Relaxed structures: Fm-3m TiN(100) on P63/mmc Nb2AlC(0001)

7 cells of TiN(100) on 8 of Nb2AlC(0001), with [011] along [11-20]; the film is strained by +3.5% and +2.4% in the plane and −0.9% along its normal. The learned potential PET-MAD placed the film on the substrate, for up to three pairs of terminations. DFT then relaxed up to 6 Å on each side of the interface, with the rest of the substrate held and the rest of the film rigid, and the same atoms of each slab alone.

The interface (16 Al, 16 C, 42 N, 32 Nb and 42 Ti atoms), relaxed in r2SCAN+rVV10:
148
Lattice="3.0966 0 0 0 21.4538 0 0 0 38.4" pbc="T T F"
Al 0.005 1.786 7.011
Al 1.553 4.467 7.011
Al 0.005 7.149 7.011
Al 1.553 9.831 7.011
Al 0.005 12.512 7.011
Al 1.553 15.194 7.011
Al 0.005 17.876 7.011
Al 1.553 20.558 7.011
Nb 1.547 0.892 9.227
Nb 3.095 3.574 9.227
Nb 1.547 6.255 9.227
Nb 3.095 8.937 9.227
Nb 1.547 11.619 9.227
Nb 3.095 14.3 9.227
Nb 1.547 16.982 9.227
Nb 3.095 19.664 9.227
C 3.096 0 10.463
C 1.547 2.682 10.463
C 3.096 5.364 10.463
C 1.547 8.045 10.463
C 3.096 10.727 10.463
C 1.547 13.409 10.463
C 3.096 16.09 10.463
C 1.547 18.772 10.463
Nb 0 1.788 11.716
Nb 1.548 4.47 11.716
Nb 0 7.151 11.716
Nb 1.548 9.833 11.716
Nb 0 12.515 11.716
Nb 1.548 15.196 11.716
Nb 0 17.878 11.716
Nb 1.548 20.56 11.716
Al 1.548 0.894 13.946
Al 0 3.576 13.946
Al 1.548 6.257 13.946
Al 0 8.939 13.946
Al 1.548 11.621 13.946
Al 0 14.303 13.946
Al 1.548 16.984 13.946
Al 0 19.666 13.946
Nb 0.001 1.795 16.092
Nb 1.549 4.47 16.063
Nb 0.001 7.128 16.137
Nb 1.549 20.622 16.221
Nb 1.549 9.78 16.261
Nb 0.001 12.484 16.272
Nb 1.549 15.212 16.287
Nb 0.001 17.929 16.267
C 1.549 2.735 17.259
C 0.001 5.327 17.279
C 1.549 7.936 17.424
C 0.001 0.095 17.457
C 0.001 10.604 17.533
C 1.549 13.387 17.496
C 1.549 18.881 17.475
C 0.001 16.109 17.552
Nb 1.549 1.159 18.621
Nb 0.001 3.571 18.579
Nb 1.549 6.02 18.568
Nb 1.549 11.485 18.729
Nb 1.549 17.102 18.73
Nb 0.001 19.848 18.75
Nb 0.001 8.668 18.761
Nb 0.001 14.267 18.773
N 0.001 1.892 20.414
N 0 5.134 20.479
N 0.001 17.23 20.722
N 0.001 11.313 20.752
Ti 1.549 3.558 20.876
N 0.001 8.338 20.933
N 0.001 20.207 20.926
Ti 1.549 0.189 21.022
Ti 1.549 6.895 21.018
N 0.001 14.273 20.951
Ti 1.549 9.79 21.073
Ti 1.549 12.831 21.095
Ti 1.549 15.714 21.074
Ti 1.549 18.759 21.089
Ti 0.001 2.011 22.906
N 1.549 3.543 22.927
Ti 0 5.075 22.915
N 1.549 0.449 23.009
N 1.549 6.63 23.009
Ti 0.001 8.192 23.038
Ti 0.001 11.258 23.039
Ti 0.001 17.293 23.037
Ti 0.001 20.331 23.043
N 1.549 9.729 23.068
N 1.549 12.754 23.081
Ti 0.001 14.27 23.069
N 1.549 15.788 23.073
N 1.549 18.81 23.074
N 0.001 2.016 25.045
Ti 1.549 3.537 25.015
N 0.001 5.066 25.048
Ti 1.55 0.497 25.063
Ti 1.55 6.594 25.062
N 0.001 8.142 25.116
Ti 1.55 9.676 25.106
N 0.001 11.214 25.123
Ti 1.55 12.739 25.122
N 0.001 14.271 25.137
Ti 1.55 15.801 25.122
N 0.001 17.325 25.12
Ti 1.549 18.856 25.108
N 0.001 20.397 25.117
N 1.551 0.477 27.171
Ti 3.096 2.01 27.194
N 1.552 3.542 27.171
Ti 3.096 5.074 27.194
N 1.551 6.606 27.171
Ti 3.096 8.139 27.194
N 1.552 9.671 27.171
Ti 3.096 11.204 27.194
N 1.551 12.736 27.171
Ti 3.096 14.269 27.194
N 1.552 15.801 27.171
Ti 3.096 17.334 27.194
N 1.552 18.866 27.171
Ti 3.096 20.399 27.194
Ti 1.55 0.476 29.258
N 0.004 2.009 29.278
Ti 1.55 3.541 29.258
N 0.003 5.074 29.278
Ti 1.55 6.605 29.258
N 0.004 8.138 29.278
Ti 1.55 9.67 29.258
N 0.004 11.203 29.278
Ti 1.55 12.735 29.258
N 0.004 14.268 29.278
Ti 1.55 15.8 29.258
N 0.004 17.333 29.278
Ti 1.55 18.865 29.258
N 0.003 20.398 29.278
Ti 0.004 2.008 31.231
Ti 0.004 5.072 31.231
Ti 0.004 8.137 31.231
Ti 0.004 11.202 31.231
Ti 0.004 14.267 31.231
Ti 0.004 17.332 31.231
Ti 0.004 20.397 31.231
N 1.554 0.477 31.386
N 1.554 3.542 31.386
N 1.554 6.607 31.386
N 1.554 9.672 31.386
N 1.554 12.737 31.386
N 1.554 15.801 31.386
N 1.554 18.866 31.386

The strained slab of Fm-3m TiN(100) alone (42 N and 42 Ti atoms), relaxed in r2SCAN+rVV10:
84
Lattice="3.0966 0 0 0 21.4538 0 0 0 24" pbc="T T F"
N 0.001 2.011 6.76
N 0.001 5.076 6.76
N 0.001 8.141 6.76
N 0.001 11.205 6.76
N 0.001 14.27 6.76
N 0.001 17.335 6.76
N 0.001 20.4 6.76
Ti 1.549 0.478 6.91
Ti 1.549 3.543 6.91
Ti 1.549 6.608 6.91
Ti 1.549 9.672 6.91
Ti 1.549 12.737 6.91
Ti 1.549 15.802 6.91
Ti 1.549 18.867 6.91
N 1.549 0.479 8.86
Ti 0.001 2.011 8.897
N 1.549 3.543 8.86
Ti 0.001 5.076 8.897
N 1.549 6.608 8.86
Ti 0.001 8.141 8.897
N 1.549 9.673 8.86
Ti 0.001 11.205 8.897
N 1.549 12.738 8.86
Ti 0.001 14.27 8.897
N 1.549 15.803 8.86
Ti 0.001 17.335 8.897
N 1.549 18.867 8.86
Ti 0.001 20.4 8.897
Ti 1.549 0.479 10.946
Ti 1.549 3.544 10.946
Ti 1.549 6.609 10.946
Ti 1.549 9.673 10.946
Ti 1.549 12.738 10.946
Ti 1.549 15.803 10.946
Ti 1.549 18.868 10.946
N 0.001 2.011 10.982
N 0.001 5.076 10.982
N 0.001 8.141 10.982
N 0.001 11.206 10.982
N 0.001 14.27 10.982
N 0.001 17.335 10.982
N 0.001 20.4 10.982
N 1.551 0.479 13.032
N 1.551 3.544 13.032
N 1.551 6.608 13.032
N 1.551 9.673 13.032
N 1.551 12.738 13.032
N 1.551 15.803 13.032
N 1.551 18.868 13.032
Ti 3.095 2.012 13.055
Ti 3.095 5.077 13.055
Ti 3.095 8.141 13.055
Ti 3.095 11.206 13.055
Ti 3.095 14.271 13.055
Ti 3.095 17.336 13.055
Ti 3.095 20.401 13.055
Ti 1.549 0.478 15.119
N 0.003 2.011 15.139
Ti 1.549 3.543 15.119
N 0.003 5.075 15.139
Ti 1.549 6.607 15.119
N 0.003 8.14 15.139
Ti 1.549 9.672 15.119
N 0.003 11.205 15.139
Ti 1.549 12.737 15.119
N 0.003 14.27 15.139
Ti 1.549 15.802 15.119
N 0.003 17.335 15.139
Ti 1.549 18.867 15.119
N 0.003 20.4 15.139
Ti 0.003 2.01 17.092
Ti 0.003 5.074 17.092
Ti 0.003 8.139 17.092
Ti 0.003 11.204 17.092
Ti 0.003 14.269 17.092
Ti 0.003 17.334 17.092
Ti 0.003 20.399 17.092
N 1.553 0.479 17.247
N 1.553 3.544 17.247
N 1.553 6.609 17.247
N 1.553 9.674 17.247
N 1.553 12.739 17.247
N 1.553 15.803 17.247
N 1.553 18.868 17.247

The interface (16 Al, 16 C, 42 N, 32 Nb and 42 Ti atoms), relaxed in r2SCAN+rVV10:
148
Lattice="3.0966 0 0 0 21.4538 0 0 0 38.4" pbc="T T F"
Nb 0.003 1.786 7.077
Nb 1.551 4.468 7.077
Nb 0.003 7.15 7.077
Nb 1.551 9.832 7.077
Nb 0.003 12.513 7.077
Nb 1.551 15.195 7.077
Nb 0.003 17.877 7.077
Nb 1.551 20.559 7.077
C 1.551 2.679 8.247
C 0.003 5.361 8.247
C 1.551 8.043 8.247
C 0.003 10.724 8.247
C 1.551 13.406 8.247
C 0.003 16.088 8.247
C 1.551 18.769 8.247
C 0.003 21.451 8.247
Nb 1.553 0.893 9.499
Nb 0.004 3.575 9.499
Nb 1.553 6.256 9.499
Nb 0.004 8.938 9.499
Nb 1.553 11.62 9.499
Nb 0.004 14.302 9.499
Nb 1.553 16.983 9.499
Nb 0.004 19.665 9.499
Al 0 1.788 11.735
Al 1.548 4.47 11.735
Al 0 7.151 11.735
Al 1.548 9.833 11.735
Al 0 12.515 11.735
Al 1.548 15.196 11.735
Al 0 17.878 11.735
Al 1.548 20.56 11.735
Nb 0.001 8.938 13.843
Nb 1.55 6.213 13.891
Nb 1.55 11.661 13.877
Nb 0.001 3.542 13.987
Nb 0.001 14.358 13.994
Nb 1.55 0.861 14.087
Nb 1.55 16.99 14.076
Nb 0.001 19.676 14.126
C 1.55 8.032 15.04
C 0.001 10.725 15.066
C 0.001 5.361 15.151
C 1.55 13.435 15.19
C 1.55 2.701 15.272
C 0.001 16.073 15.332
C 0.001 0.025 15.388
C 1.55 18.791 15.388
Nb 0.001 7.189 16.282
Nb 1.55 9.8 16.264
Nb 0.001 12.479 16.32
Nb 0.001 1.903 16.515
Nb 1.55 4.558 16.455
Nb 0.001 17.863 16.558
Nb 1.55 15.136 16.655
Nb 1.55 20.622 16.755
Al 1.55 11.379 18.331
Al 1.55 6.643 18.474
Al 0.002 8.948 18.518
Al 0.002 3.874 18.724
Al 0.002 0.705 18.845
Al 0.002 16.308 18.814
Al 0.002 19.283 18.832
Al 0.002 13.451 18.876
N 0.003 3.903 20.697
N 0.003 0.836 20.767
N 0.003 10.033 20.833
N 0.002 13.18 20.817
N 0.002 16.236 20.769
N 0.002 19.254 20.772
Ti 1.55 14.757 20.949
Ti 1.551 20.763 20.936
Ti 1.551 2.39 20.951
Ti 1.551 5.472 20.955
N 0.002 6.953 20.98
Ti 1.551 8.454 20.959
Ti 1.551 11.5 20.959
Ti 1.551 17.724 20.989
Ti 0.003 0.827 22.923
N 1.551 2.377 22.917
Ti 0.002 3.923 22.939
Ti 0.003 13.127 22.917
Ti 0.003 16.18 22.942
N 1.551 17.73 22.946
Ti 0.002 19.287 22.944
N 1.551 5.444 22.967
Ti 0.003 6.94 22.991
N 1.551 8.502 22.975
Ti 0.003 10.047 22.959
N 1.551 11.585 22.966
N 1.551 14.654 22.955
N 1.551 20.785 22.952
N 0.003 0.856 25.03
Ti 1.551 2.395 24.999
N 0.003 3.913 25.038
Ti 1.551 5.42 25.038
Ti 1.551 8.537 25.043
Ti 1.551 11.576 25.021
N 0.003 13.123 25.035
Ti 1.551 14.663 25.017
N 0.003 16.186 25.041
Ti 1.551 17.711 25.013
N 0.003 19.25 25.04
Ti 1.551 20.783 25.017
N 0.003 6.983 25.071
N 0.003 10.052 25.053
Ti 0.001 0.858 27.127
N 1.553 2.39 27.104
Ti 0.001 3.923 27.127
N 1.553 5.455 27.104
Ti 0.001 6.988 27.127
N 1.553 8.52 27.104
Ti 0.001 10.053 27.127
N 1.553 11.585 27.104
Ti 0.001 13.117 27.127
N 1.553 14.649 27.104
Ti 0.001 16.182 27.127
N 1.553 17.714 27.104
Ti 0.001 19.247 27.127
N 1.553 20.779 27.104
N 0.005 0.857 29.211
Ti 1.552 2.389 29.191
N 0.005 3.922 29.211
Ti 1.552 5.454 29.191
N 0.005 6.987 29.211
Ti 1.552 8.519 29.191
N 0.005 10.052 29.211
Ti 1.552 11.584 29.191
N 0.005 13.116 29.211
Ti 1.552 14.648 29.191
N 0.005 16.181 29.211
Ti 1.552 17.713 29.191
N 0.005 19.246 29.211
Ti 1.552 20.778 29.191
Ti 0.005 0.856 31.164
Ti 0.005 3.921 31.164
Ti 0.005 6.986 31.164
Ti 0.005 10.05 31.164
Ti 0.005 13.115 31.164
Ti 0.005 16.18 31.164
Ti 0.005 19.245 31.164
N 1.556 2.39 31.319
N 1.556 5.455 31.319
N 1.556 8.52 31.319
N 1.556 11.585 31.319
N 1.556 14.65 31.319
N 1.556 17.715 31.319
N 1.556 20.779 31.319
